Relaxed surfaces of CuGeMg (P4/nmm)

Miller indices refer to the conventional cell with roughly a = 3.9 Å, c = 6.3 Å. A slab's termination, or an adsorbate's site, needn't be the most stable one. Unless it was free, the lattice is the bulk crystal's, which may come from another functional.

A (001) slab (4 Cu, 4 Ge and 4 Mg atoms), relaxed in RPBE:
12
Lattice="4.0365 0 0 0 4.0365 0 0 0 24.8525" pbc="T T F"
Mg 3.027 3.027 7.274
Ge 1.009 1.009 7.513
Cu 3.027 1.009 9.234
Cu 1.009 3.027 9.234
Ge 3.027 3.027 10.786
Mg 1.009 1.009 11.281
Mg 3.027 3.027 13.571
Ge 1.009 1.009 14.066
Cu 3.027 1.009 15.619
Cu 1.009 3.027 15.619
Ge 3.027 3.027 17.339
Mg 1.009 1.009 17.579

A (001) slab with H added as an adsorbate (8 Cu, 8 Ge, 1 H and 8 Mg atoms), relaxed in RPBE with the first 16 atoms held:
25
Lattice="4.0365 4.0365 0 -4.0365 4.0365 0 0 0 24.8525" pbc="T T F"
Mg -1.009 3.027 6.024
Mg 3.027 3.027 6.024
Ge 1.009 1.009 6.263
Ge 1.009 5.046 6.263
Cu -1.009 1.009 7.984
Cu -3.027 3.027 7.984
Cu 1.009 3.027 7.984
Cu -1.009 5.046 7.984
Ge -1.009 3.027 9.536
Ge 3.027 3.027 9.536
Mg 1.009 1.009 10.031
Mg 1.009 5.046 10.031
Mg -1.009 3.027 12.321
Mg 3.027 3.027 12.321
Ge 1.009 1.009 12.816
Ge 1.009 5.046 12.816
Cu -1.009 1.114 14.399
Cu -2.922 3.027 14.399
Cu 0.906 3.027 14.399
Cu -1.009 4.942 14.399
Ge 3.027 3.027 15.808
Mg 1.01 1.01 16.294
Ge -1.008 3.028 16.307
Mg 1.01 5.046 16.294
H 3.015 3.015 17.426

A (001) slab with CH3 added as an adsorbate (1 C, 8 Cu, 8 Ge, 3 H and 8 Mg atoms), relaxed in RPBE with the first 16 atoms held:
28
Lattice="4.0365 4.0365 0 -4.0365 4.0365 0 0 0 24.8525" pbc="T T F"
Mg -1.009 3.027 6.024
Mg 3.027 3.027 6.024
Ge 1.009 1.009 6.263
Ge 1.009 5.046 6.263
Cu -1.009 1.009 7.984
Cu -3.027 3.027 7.984
Cu 1.009 3.027 7.984
Cu -1.009 5.046 7.984
Ge -1.009 3.027 9.536
Ge 3.027 3.027 9.536
Mg 1.009 1.009 10.031
Mg 1.009 5.046 10.031
Mg -1.009 3.027 12.321
Mg 3.027 3.027 12.321
Ge 1.009 1.009 12.816
Ge 1.009 5.046 12.816
Cu -1.01 1.086 14.396
Cu -2.947 3.029 14.396
Cu 0.932 3.028 14.397
Cu -1.01 4.965 14.397
Ge -1.007 7.062 15.927
Mg 1.004 1.014 16.196
Mg 1.011 5.044 16.195
Ge -1.012 3.031 16.287
C 3.019 3.033 18.061
H -1.318 6.085 18.447
H -0.009 7.286 18.444
H 2.33 3.786 18.468

A (001) slab with CH3 added as an adsorbate (1 C, 8 Cu, 8 Ge, 3 H and 8 Mg atoms), relaxed in RPBE with the first 16 atoms held:
28
Lattice="4.0365 4.0365 0 -4.0365 4.0365 0 0 0 24.8525" pbc="T T F"
Mg -1.009 3.027 6.024
Mg 3.027 3.027 6.024
Ge 1.009 1.009 6.263
Ge 1.009 5.046 6.263
Cu -1.009 1.009 7.984
Cu -3.027 3.027 7.984
Cu 1.009 3.027 7.984
Cu -1.009 5.046 7.984
Ge -1.009 3.027 9.536
Ge 3.027 3.027 9.536
Mg 1.009 1.009 10.031
Mg 1.009 5.046 10.031
Mg -1.009 3.027 12.321
Mg 3.027 3.027 12.321
Ge 1.009 1.009 12.816
Ge 1.009 5.046 12.816
Cu -0.973 1.008 14.367
Cu 1.011 2.991 14.369
Cu -3.027 3.064 14.37
Cu -1.045 5.046 14.371
Ge -1.008 3.026 15.955
Ge 3.028 3.028 15.959
Mg 1.011 5.045 16.256
Mg -3.024 5.044 16.748
C -2.995 5.033 18.909
H 0.4 1.801 19.295
H -3.367 4.07 19.286
H -1.97 5.188 19.277
